Relaxed point defects in Ca3Si2O7 (P21/c)

Each is one defect in a periodic cell, named by the atoms that it adds and removes. Nearby atoms may have rearranged, and its site needn't be the most stable one. Unless it was free, the lattice is the bulk crystal's, which may come from another functional.

Cr in place of one Si atom (Ca24CrO56Si15, charge +2), loosely relaxed in HSE06:
96
Lattice="5.2063 0 -9.1866 7.8582 -8.89 0.0058 -7.8582 -8.89 -0.0058" pbc="T T T"
Ca 7.455 -3.914 -9.098
O 5.418 -14.8 -8.528
O 5.324 -5.89 -8.53
Si 4.576 -11.427 -8.416
O 0.457 -7.925 -8.379
Si 4.639 -2.531 -8.383
O 4.512 -9.838 -8.26
O 8.247 -8.028 -8.336
O 4.516 -0.923 -8.309
O 3.247 -12.126 -7.893
O 8.966 -5.39 -7.854
O 3.237 -3.165 -7.913
O 1.116 -5.285 -7.833
Ca 2.122 -9.684 -7.725
Ca 10.14 -9.612 -7.71
Ca -1.825 -8.268 -7.671
Ca 5.899 -8.125 -7.709
O 0.424 -11.207 -7.545
O 8.246 -11.146 -7.531
O 5.776 -12.03 -7.295
Si 0.741 -6.766 -7.3
Si 8.569 -6.846 -7.29
O 5.809 -3.071 -7.334
Si -0.787 -11.259 -6.476
Cr 7.044 -11.271 -6.47
O 2.008 -7.466 -6.451
O 9.848 -7.54 -6.453
O -0.464 -6.757 -6.227
O 7.382 -6.81 -6.194
Ca 5.565 -14.331 -6.106
Ca 1.828 -12.671 -6.134
Ca 2.026 -3.785 -6.13
Ca 5.711 -5.253 -6.021
O -1.183 -9.8 -5.92
O 6.64 -9.842 -5.875
O -3.305 -7.655 -5.945
O 4.576 -7.673 -5.934
O 3.307 -14.288 -5.509
O 3.388 -5.375 -5.483
Si 3.174 -15.893 -5.428
O -0.482 -12.437 -5.424
O 7.466 -12.339 -5.368
Si 3.222 -6.978 -5.426
O 2.484 -1.5 -5.309
O 2.471 -10.332 -5.236
Ca 0.392 -8.37 -4.68
Ca -2.979 -9.431 -4.52
Ca 8.319 -8.167 -4.488
Ca 4.688 -9.325 -4.385
O 2.72 -16.345 -3.937
O 2.819 -7.476 -3.932
Si 2.002 -10.815 -3.754
O -2.122 -5.315 -3.836
Si 2.011 -1.916 -3.805
O 1.871 -12.42 -3.688
O 5.684 -5.352 -3.75
O 1.848 -3.527 -3.726
O 0.622 -10.149 -3.278
O 8.483 -10.129 -3.34
O -1.443 -7.956 -3.314
O 6.379 -7.981 -3.258
Ca 3.387 -13.987 -3.083
Ca -0.473 -12.515 -3.149
Ca 3.369 -5.107 -3.034
Ca -0.427 -3.612 -2.959
O -2.185 -11.011 -2.942
O 5.65 -11.022 -2.938
O -4.662 -10.284 -2.762
Si -1.844 -6.495 -2.769
O 3.178 -10.278 -2.69
Si 5.975 -6.526 -2.694
Si -3.404 -10.975 -1.881
O -0.612 -5.784 -1.874
O -0.619 -14.731 -1.837
Si 4.45 -10.981 -1.847
O -3.064 -6.541 -1.708
Ca 7.083 -9.554 -1.559
Ca -0.777 -9.525 -1.589
O 4.768 -6.586 -1.623
Ca -4.763 -8.064 -1.468
O 1.962 -14.635 -1.385
Ca 3.032 -8.071 -1.429
O -3.801 -12.432 -1.319
O 4.043 -12.439 -1.292
O 1.954 -5.677 -1.325
O 0.734 -16.89 -0.932
O 0.694 -7.939 -0.917
Si 0.593 -15.289 -0.847
O -3.09 -9.803 -0.821
O 4.773 -9.816 -0.784
Si 0.573 -6.332 -0.843
O -0.054 -11.898 -0.653
O -0.117 -2.989 -0.688
Ca -2.292 -13.915 -0.078
Ca -2.259 -4.998 -0.082
Ca 2.178 -12.91 -0.036

Cr in place of one Si atom (Ca24CrO56Si15, charge +1, atomic moments summing to 0.9 μB), loosely relaxed in HSE06:
96
Lattice="5.2063 0 -9.1866 7.8582 -8.89 0.0058 -7.8582 -8.89 -0.0058" pbc="T T T"
Ca 7.399 -12.855 -9.152
Ca 7.455 -3.915 -9.104
O 5.384 -14.799 -8.519
O 5.328 -5.892 -8.525
Si 4.603 -11.434 -8.377
O 0.448 -7.962 -8.372
O 8.258 -8.003 -8.352
Si 4.631 -2.531 -8.382
O 4.516 -9.832 -8.268
O 4.497 -0.925 -8.299
O 3.22 -12.089 -7.904
O 8.99 -5.372 -7.868
O 3.244 -3.188 -7.906
O 1.135 -5.328 -7.85
Ca 2.141 -9.71 -7.735
Ca 10.069 -9.67 -7.725
Ca -1.858 -8.245 -7.656
Ca 5.93 -8.158 -7.681
O 8.268 -11.209 -7.553
O 0.416 -11.205 -7.549
O 5.749 -12.033 -7.282
Si 0.74 -6.795 -7.305
Si 8.586 -6.825 -7.305
O 5.809 -3.072 -7.337
Si -0.791 -11.258 -6.477
O 9.86 -7.53 -6.468
Cr 7.058 -11.247 -6.4
O 2.003 -7.49 -6.444
O -0.467 -6.773 -6.234
O 7.399 -6.775 -6.21
Ca 5.609 -14.257 -6.086
Ca 1.83 -12.666 -6.148
Ca 1.945 -3.781 -6.146
Ca 5.692 -5.261 -6.031
O -1.194 -9.803 -5.92
O 6.636 -9.751 -5.873
O -3.298 -7.647 -5.922
O 4.574 -7.645 -5.932
O 3.313 -14.27 -5.51
O 3.354 -5.368 -5.483
Si 3.179 -15.874 -5.431
O 7.475 -12.461 -5.384
O -0.485 -12.433 -5.423
Si 3.21 -6.972 -5.422
O 2.481 -1.484 -5.293
O 2.475 -10.331 -5.249
Ca 0.375 -8.376 -4.682
Ca 8.284 -8.216 -4.551
Ca -2.99 -9.427 -4.523
Ca 4.742 -9.334 -4.429
O 2.702 -16.329 -3.945
O 2.795 -7.463 -3.928
Si 2.009 -10.809 -3.765
O -2.148 -5.329 -3.809
O 5.688 -5.347 -3.757
Si 2.018 -1.914 -3.793
O 1.878 -12.414 -3.698
O 1.871 -3.52 -3.697
O 0.632 -10.145 -3.276
O 8.491 -10.128 -3.324
O -1.444 -7.966 -3.299
O 6.391 -7.974 -3.257
Ca 3.375 -13.991 -3.062
Ca -0.463 -12.508 -3.145
O 5.659 -11.02 -2.952
Ca 3.373 -5.104 -3.037
Ca -0.43 -3.619 -3.022
O -2.186 -11.011 -2.95
O -4.656 -10.261 -2.757
Si -1.854 -6.508 -2.751
O 3.193 -10.27 -2.715
Si 5.985 -6.518 -2.698
Si -3.399 -10.965 -1.884
Si 4.458 -10.977 -1.864
O -0.613 -5.796 -1.867
O -0.612 -14.715 -1.84
O -3.068 -6.558 -1.686
Ca 7.087 -9.553 -1.555
Ca -0.767 -9.547 -1.563
O 4.779 -6.57 -1.627
Ca -4.779 -8.06 -1.458
Ca 3.047 -8.061 -1.441
O 1.963 -14.605 -1.349
O -3.806 -12.42 -1.326
O 4.046 -12.431 -1.307
O 1.954 -5.68 -1.325
O 0.728 -16.872 -0.923
O 0.704 -7.947 -0.915
Si 0.593 -15.268 -0.833
O -3.084 -9.793 -0.827
O 4.776 -9.805 -0.807
Si 0.577 -6.34 -0.834
O -0.082 -11.891 -0.654
O -0.109 -2.98 -0.687
Ca -2.269 -13.877 -0.084
Ca -2.269 -4.988 -0.088

Cr in place of one Si atom (Ca24CrO56Si15, atomic moments summing to 1.8 μB), relaxed in HSE06:
96
Lattice="5.2063 0 -9.1866 7.8582 -8.89 0.0058 -7.8582 -8.89 -0.0058" pbc="T T T"
Ca 7.427 -12.826 -9.111
Ca 7.46 -3.913 -9.111
O 5.326 -14.832 -8.539
O 5.328 -5.9 -8.526
Si 4.621 -11.453 -8.378
O 0.444 -7.988 -8.38
O 8.284 -7.976 -8.363
Si 4.638 -2.539 -8.381
O 4.534 -9.843 -8.274
O 4.501 -0.933 -8.3
O 3.215 -12.066 -7.892
O 1.153 -5.361 -7.875
O 9.019 -5.351 -7.883
O 3.263 -3.205 -7.891
Ca 2.167 -9.729 -7.737
Ca 10.046 -9.686 -7.732
Ca -1.879 -8.228 -7.658
O 0.42 -11.202 -7.551
O 8.333 -11.212 -7.623
Ca 5.963 -8.196 -7.641
O 5.791 -12.083 -7.382
Si 0.747 -6.818 -7.32
Si 8.606 -6.799 -7.314
O 5.82 -3.075 -7.336
Si -0.785 -11.255 -6.477
O 2.004 -7.512 -6.453
O 9.864 -7.508 -6.459
Cr 7.092 -11.211 -6.432
O -0.465 -6.783 -6.253
O 7.407 -6.725 -6.235
Ca 1.876 -3.784 -6.153
Ca 5.673 -14.171 -6.065
Ca 1.844 -12.669 -6.147
Ca 5.667 -5.257 -6.05
O -1.195 -9.802 -5.918
O -3.292 -7.648 -5.925
O 4.567 -7.62 -5.921
O 6.665 -9.65 -5.836
O 3.333 -14.257 -5.508
O 3.326 -5.363 -5.49
Si 3.195 -15.862 -5.427
O 7.429 -12.537 -5.389
O -0.474 -12.426 -5.42
Si 3.191 -6.968 -5.418
O 2.473 -10.341 -5.26
O 2.489 -1.474 -5.28
Ca 0.371 -8.372 -4.682
Ca 8.24 -8.284 -4.626
Ca -3.014 -9.422 -4.529
Ca 4.812 -9.368 -4.48
O 2.734 -16.318 -3.936
O 2.758 -7.442 -3.925
Si 2.021 -10.809 -3.77
O -2.177 -5.358 -3.783
O 5.678 -5.35 -3.772
Si 2.024 -1.911 -3.784
O 1.885 -12.414 -3.694
O 1.89 -3.515 -3.685
O 0.642 -10.146 -3.281
O 8.5 -10.134 -3.308
O -1.448 -7.983 -3.29
O 6.389 -7.976 -3.263
Ca 3.374 -14.001 -3.051
Ca -0.46 -12.508 -3.14
Ca -0.444 -3.635 -3.107
O -2.192 -11.014 -2.972
O 5.671 -11.025 -2.958
Ca 3.369 -5.107 -3.042
O -4.653 -10.256 -2.743
O 3.202 -10.27 -2.722
Si -1.856 -6.529 -2.73
Si 5.992 -6.517 -2.712
O -0.588 -14.716 -1.883
Si -3.39 -10.966 -1.89
Si 4.469 -10.976 -1.875
O -0.596 -5.819 -1.875
Ca 7.102 -9.566 -1.56
O -3.055 -6.581 -1.649
O 4.794 -6.56 -1.631
Ca -0.755 -9.565 -1.549
Ca -4.782 -8.069 -1.466
Ca 3.065 -8.062 -1.449
O 1.972 -14.6 -1.319
O -3.799 -12.419 -1.331
O 4.062 -12.431 -1.316
O 1.966 -5.695 -1.314
O 0.736 -16.873 -0.939
O 0.721 -7.962 -0.909
Si 0.591 -15.269 -0.843
O -3.066 -9.8 -0.83
O 4.792 -9.8 -0.824
Si 0.585 -6.357 -0.828
O -0.178 -11.9 -0.704
O -0.107 -2.992 -0.685
Ca -2.22 -13.859 -0.087
Ca -2.242 -4.984 -0.088

Cr in place of one Si atom (Ca24CrO56Si15, charge -1, atomic moments summing to 2.7 μB), loosely relaxed in HSE06:
96
Lattice="5.2063 0 -9.1866 7.8582 -8.89 0.0058 -7.8582 -8.89 -0.0058" pbc="T T T"
Ca 7.471 -3.91 -9.113
Ca 7.542 -12.813 -9.023
O 5.223 -14.923 -8.576
O 5.308 -5.899 -8.547
Si 4.622 -11.515 -8.398
O 0.464 -8.029 -8.379
O 8.309 -7.933 -8.364
Si 4.63 -2.538 -8.377
O 4.615 -9.896 -8.264
O 4.495 -0.933 -8.303
O 3.192 -12.041 -7.858
O 1.191 -5.409 -7.881
O 9.055 -5.324 -7.884
O 3.276 -3.226 -7.868
Ca 2.204 -9.764 -7.725
Ca 9.99 -9.702 -7.726
Ca -1.898 -8.222 -7.669
O 8.355 -11.185 -7.634
Ca 6.012 -8.209 -7.609
O 5.797 -12.253 -7.527
O 0.419 -11.191 -7.548
Si 0.754 -6.852 -7.324
Si 8.617 -6.761 -7.307
O 5.83 -3.074 -7.347
Si -0.788 -11.25 -6.478
Cr 6.998 -11.185 -6.416
O 1.985 -7.542 -6.417
O 9.842 -7.485 -6.414
O -0.478 -6.817 -6.282
O 7.408 -6.641 -6.249
Ca 1.771 -3.755 -6.16
Ca 5.702 -14.157 -6.066
Ca 1.837 -12.668 -6.138
Ca 5.627 -5.245 -6.066
O -1.213 -9.803 -5.92
O -3.302 -7.641 -5.938
O 4.551 -7.585 -5.945
O 6.729 -9.491 -5.796
O 3.328 -14.242 -5.489
O 3.276 -5.349 -5.482
Si 3.203 -15.845 -5.413
O 7.384 -12.648 -5.41
O -0.481 -12.417 -5.417
Si 3.177 -6.955 -5.411
O 2.472 -10.342 -5.248
O 2.564 -1.462 -5.235
Ca 0.34 -8.393 -4.694
Ca 8.202 -8.269 -4.637
Ca -3.05 -9.417 -4.541
Ca 4.871 -9.32 -4.494
O 2.781 -16.309 -3.912
O 2.781 -7.439 -3.91
Si 2.022 -10.813 -3.76
O -2.215 -5.383 -3.767
O 5.66 -5.345 -3.783
Si 2.032 -1.897 -3.763
O 1.885 -12.419 -3.683
O 1.887 -3.5 -3.665
O 0.637 -10.151 -3.279
O 8.504 -10.115 -3.315
O -1.455 -7.997 -3.284
O 6.367 -7.969 -3.245
Ca -0.466 -3.643 -3.196
Ca -0.481 -12.495 -3.138
Ca 3.376 -14.006 -3.025
O -2.227 -11.007 -3.007
O 5.665 -11.008 -2.987
Ca 3.364 -5.093 -3.043
O 3.194 -10.271 -2.709
O -4.673 -10.241 -2.686
Si -1.858 -6.543 -2.72
Si 5.991 -6.502 -2.716
O -0.549 -14.718 -1.945
Si -3.385 -10.96 -1.883
Si 4.481 -10.968 -1.886
O -0.573 -5.831 -1.903
Ca 7.109 -9.579 -1.569
O -3.028 -6.593 -1.608
O 4.813 -6.526 -1.614
Ca -0.751 -9.584 -1.537
Ca -4.765 -8.068 -1.458
Ca 3.091 -8.048 -1.444
O 1.979 -14.593 -1.266
O -3.798 -12.413 -1.328
O 4.106 -12.432 -1.33
O 1.979 -5.699 -1.302
O 0.761 -16.888 -0.98
Si 0.586 -15.285 -0.86
O 0.734 -7.971 -0.911
O -0.352 -11.931 -0.772
O -3.03 -9.804 -0.82
O 4.807 -9.788 -0.839
Si 0.593 -6.366 -0.837
O -0.116 -2.993 -0.681
Ca -2.191 -13.832 -0.089
Ca -2.201 -4.983 -0.079

Cr in place of one Si atom (Ca24CrO56Si15, charge -2, atomic moments summing to 3.2 μB), relaxed in HSE06:
96
Lattice="5.2063 0 -9.1866 7.8582 -8.89 0.0058 -7.8582 -8.89 -0.0058" pbc="T T T"
Ca 7.445 -3.883 -9.124
Ca 7.634 -12.781 -8.938
O 5.149 -14.964 -8.575
O 5.287 -5.906 -8.549
Si 4.594 -11.516 -8.395
O 0.455 -8.053 -8.374
O 8.299 -7.891 -8.38
Si 4.645 -2.541 -8.364
O 4.602 -9.892 -8.276
O 4.487 -0.938 -8.291
O 1.221 -5.449 -7.888
O 9.054 -5.296 -7.892
O 3.299 -3.261 -7.9
O 3.173 -12.024 -7.812
Ca 2.186 -9.771 -7.7
Ca 9.934 -9.714 -7.721
Ca -1.92 -8.216 -7.657
O 5.803 -12.274 -7.612
O 0.387 -11.194 -7.558
O 8.431 -11.237 -7.591
Ca 6.019 -8.217 -7.602
Si 0.757 -6.877 -7.318
Si 8.613 -6.731 -7.315
O 5.807 -3.075 -7.289
Si -0.794 -11.245 -6.459
O 1.99 -7.568 -6.419
O 9.832 -7.459 -6.415
Cr 6.845 -11.192 -6.322
O -0.483 -6.841 -6.29
O 7.402 -6.588 -6.262
Ca 1.748 -3.746 -6.171
Ca 5.706 -14.13 -6.061
Ca 1.819 -12.668 -6.121
Ca 5.602 -5.237 -6.059
O -1.21 -9.795 -5.903
O -3.312 -7.633 -5.918
O 4.54 -7.626 -5.889
O 6.824 -9.393 -5.848
O 3.317 -14.228 -5.475
O 7.433 -12.78 -5.451
O 3.283 -5.372 -5.486
Si 3.192 -15.83 -5.406
O -0.475 -12.397 -5.388
Si 3.162 -6.977 -5.388
O 2.291 -10.323 -5.274
O 2.619 -1.45 -5.213
Ca 0.369 -8.415 -4.678
Ca 5.01 -9.432 -4.554
Ca 8.226 -8.226 -4.634
Ca -3.063 -9.423 -4.546
O 2.762 -16.288 -3.903
O 2.688 -7.399 -3.89
Si 1.998 -10.812 -3.758
O -2.243 -5.391 -3.755
O 5.651 -5.346 -3.782
Si 2.041 -1.881 -3.76
O 1.868 -12.417 -3.672
O 1.89 -3.483 -3.659
O 8.509 -10.094 -3.337
O -1.46 -8.001 -3.283
Ca -0.47 -3.676 -3.278
O 0.65 -10.15 -3.185
O 6.374 -7.972 -3.241
Ca -0.5 -12.493 -3.109
Ca 3.344 -5.091 -3.051
Ca 3.352 -14 -3.002
O -2.252 -10.998 -3.016
O 5.746 -11.007 -2.908
O 3.259 -10.288 -2.808
O -4.691 -10.228 -2.653
Si -1.87 -6.551 -2.718
Si 5.991 -6.506 -2.717
O -0.545 -14.717 -1.957
Si -3.395 -10.957 -1.878
Si 4.496 -10.964 -1.889
O -0.582 -5.837 -1.904
Ca 7.135 -9.589 -1.559
O -3.036 -6.612 -1.6
O 4.805 -6.524 -1.623
Ca -0.777 -9.571 -1.511
Ca 3.09 -8.053 -1.462
Ca -4.778 -8.077 -1.444
O -3.811 -12.411 -1.33
O 4.111 -12.429 -1.348
O 1.967 -5.692 -1.297
O 1.964 -14.564 -1.212
O 0.772 -16.878 -0.982
O 0.733 -7.97 -0.913
Si 0.571 -15.276 -0.845
O -0.518 -11.93 -0.787
O -3.04 -9.809 -0.806
O 4.76 -9.768 -0.846
Si 0.586 -6.368 -0.836
O -0.026 -2.973 -0.65
Ca -2.194 -13.813 -0.089
Ca -2.18 -5.012 -0.072

Cr in place of one Si atom (Ca24CrO56Si15, charge -3, atomic moments summing to 3.7 μB), relaxed in HSE06:
96
Lattice="5.2063 0 -9.1866 7.8582 -8.89 0.0058 -7.8582 -8.89 -0.0058" pbc="T T T"
Ca 7.444 -3.86 -9.136
Ca 7.648 -12.78 -8.842
O 5.128 -14.956 -8.566
O 5.256 -5.911 -8.569
Si 4.578 -11.492 -8.412
O 0.49 -8.078 -8.386
O 8.295 -7.868 -8.394
O 4.544 -9.863 -8.323
Si 4.667 -2.546 -8.348
O 4.467 -0.948 -8.259
O 1.255 -5.491 -7.898
O 9.061 -5.281 -7.902
O 3.331 -3.307 -7.934
O 3.151 -11.998 -7.817
O 5.788 -12.239 -7.675
Ca 2.18 -9.767 -7.714
Ca 9.928 -9.691 -7.689
Ca -1.93 -8.221 -7.656
O 0.367 -11.189 -7.559
Ca 6 -8.248 -7.614
O 8.504 -11.257 -7.526
Si 0.756 -6.9 -7.32
Si 8.603 -6.712 -7.326
O 5.792 -3.083 -7.235
Si -0.794 -11.247 -6.441
O 1.972 -7.576 -6.384
O 9.809 -7.446 -6.408
O -0.517 -6.899 -6.335
O 7.392 -6.549 -6.281
Ca 1.815 -3.772 -6.164
Ca 5.7 -14.091 -6.105
Ca 1.826 -12.651 -6.121
Cr 7.045 -11.249 -6.134
Ca 5.588 -5.25 -6.059
O -1.213 -9.796 -5.889
O 6.789 -9.333 -5.916
O 4.523 -7.655 -5.869
O -3.336 -7.632 -5.934
O 3.293 -14.221 -5.478
O 3.304 -5.394 -5.458
O -0.282 -4.171 -5.53
Si 3.18 -15.821 -5.405
O -0.453 -12.391 -5.371
Si 3.156 -7 -5.361
O 2.254 -10.319 -5.273
O 2.655 -1.425 -5.214
Ca 0.363 -8.416 -4.681
Ca 8.177 -8.236 -4.681
Ca 5.063 -9.515 -4.581
Ca -3.071 -9.404 -4.551
O 2.772 -16.275 -3.896
O 2.663 -7.393 -3.863
Si 1.998 -10.807 -3.751
O -2.275 -5.394 -3.773
O 5.657 -5.347 -3.779
Si 2.043 -1.851 -3.773
O 1.861 -12.412 -3.662
O 1.897 -3.451 -3.661
Ca -0.49 -3.694 -3.413
O 8.542 -10.027 -3.317
O -1.465 -7.996 -3.299
O 0.657 -10.14 -3.165
O 6.367 -7.977 -3.229
Ca -0.501 -12.488 -3.099
Ca 3.342 -13.986 -2.994
O -2.257 -10.996 -3.042
Ca 3.333 -5.082 -3.049
O 5.777 -11.021 -2.811
O 3.278 -10.296 -2.82
O -4.681 -10.211 -2.665
Si -1.88 -6.546 -2.738
Si 5.988 -6.509 -2.712
O -0.545 -14.72 -1.952
Si -3.393 -10.951 -1.896
Si 4.487 -10.961 -1.852
O -0.59 -5.829 -1.929
O -3.04 -6.62 -1.615
O 4.799 -6.511 -1.621
Ca -0.794 -9.559 -1.518
Ca 7.154 -9.603 -1.549
Ca -4.789 -8.08 -1.455
Ca 3.089 -8.05 -1.471
O -3.815 -12.404 -1.347
O 4.078 -12.423 -1.319
O 1.956 -5.675 -1.297
O 1.958 -14.554 -1.188
O 0.768 -16.87 -0.947
O 0.733 -7.962 -0.947
Si 0.574 -6.362 -0.853
Si 0.566 -15.267 -0.828
O -0.602 -11.905 -0.817
O -3.047 -9.805 -0.823
O 4.72 -9.754 -0.814
O 0.074 -2.925 -0.613
Ca -2.19 -13.783 -0.095
Ca -2.194 -5.034 -0.093

Cr in place of one Si atom (Ca24CrO56Si15, charge -4, atomic moments summing to 2.1 μB), loosely relaxed in HSE06:
96
Lattice="5.2063 0 -9.1866 7.8582 -8.89 0.0058 -7.8582 -8.89 -0.0058" pbc="T T T"
Ca 7.485 -3.943 -9.104
O 5.196 -14.939 -8.573
O 5.306 -5.902 -8.555
O 0.414 -8.054 -8.38
O 8.368 -7.902 -8.434
Si 4.693 -2.552 -8.367
O 4.505 -0.951 -8.285
O 4.349 -9.708 -8.239
Si 4.829 -11.332 -7.983
O 3.33 -3.275 -7.959
O 3.26 -11.987 -7.904
O 1.219 -5.48 -7.911
O 9.146 -5.316 -7.902
O 8.453 -11.345 -7.687
Ca 2.157 -9.765 -7.747
Ca 9.917 -9.775 -7.745
O 0.391 -11.238 -7.577
Ca 6.041 -8.328 -7.635
Ca -1.919 -8.202 -7.639
Si 8.658 -6.748 -7.354
Si 0.736 -6.88 -7.319
O 5.809 -3.102 -7.245
Cr 6.809 -11.353 -6.67
Si -0.757 -11.284 -6.445
O 1.988 -7.577 -6.437
O 9.823 -7.516 -6.407
O -0.492 -6.85 -6.272
O 7.414 -6.619 -6.336
Ca 1.703 -3.819 -6.256
Ca 2.01 -12.601 -6.158
O 4.9 -11.559 -6.062
Ca 5.608 -5.306 -6.082
Ca 5.665 -13.983 -6.048
O 6.875 -9.518 -5.988
O -1.185 -9.828 -5.897
O -3.328 -7.698 -5.924
O 4.55 -7.674 -5.831
O 7.477 -12.775 -5.458
O 3.306 -5.402 -5.513
Si 3.184 -15.9 -5.396
O 3.285 -14.301 -5.448
O -0.41 -12.414 -5.367
Si 3.16 -7.01 -5.392
O 2.159 -10.26 -5.272
O 2.616 -1.49 -5.285
Ca 4.987 -9.751 -4.812
Ca 0.383 -8.427 -4.666
Ca 8.143 -8.323 -4.738
Ca -3.028 -9.45 -4.539
O 2.786 -16.36 -3.887
O 2.61 -7.367 -3.899
Si 1.985 -10.787 -3.757
O -2.23 -5.406 -3.755
O 5.684 -5.356 -3.802
Si 2.048 -1.916 -3.83
O 1.915 -12.395 -3.671
O 1.915 -3.514 -3.696
O 8.53 -10.125 -3.37
O -1.469 -8.028 -3.289
Ca -0.44 -3.701 -3.333
O 6.429 -7.977 -3.245
Ca -0.428 -12.486 -3.077
O 0.653 -10.156 -3.126
Ca 3.36 -5.115 -3.07
Ca 3.368 -14.015 -3.037
O -2.21 -11.042 -2.981
O 5.782 -11.043 -2.924
O 3.291 -10.265 -2.863
O -4.663 -10.255 -2.752
Si -1.867 -6.577 -2.726
Si 6.007 -6.52 -2.733
O -0.551 -14.703 -1.939
Si -3.411 -10.968 -1.906
Si 4.511 -10.966 -1.939
O -0.589 -5.864 -1.9
O 4.807 -6.525 -1.657
Ca 7.15 -9.603 -1.597
O -3.054 -6.627 -1.628
Ca -4.788 -8.096 -1.469
Ca 3.11 -8.053 -1.506
O -3.823 -12.418 -1.352
O 4.077 -12.419 -1.405
Ca -0.755 -9.674 -1.37
O 1.961 -14.569 -1.271
O 1.966 -5.709 -1.317
O 0.763 -16.88 -0.981
Si 0.584 -15.277 -0.853
O -3.121 -9.794 -0.855
O 4.783 -9.788 -0.876
O 0.753 -7.987 -0.922
Si 0.588 -6.387 -0.835
O -0.234 -11.88 -0.655
O 0.086 -2.941 -0.638
Ca -2.032 -13.659 -0.11
Ca -2.303 -4.994 -0.112
Ca 2.077 -12.55 -0.012
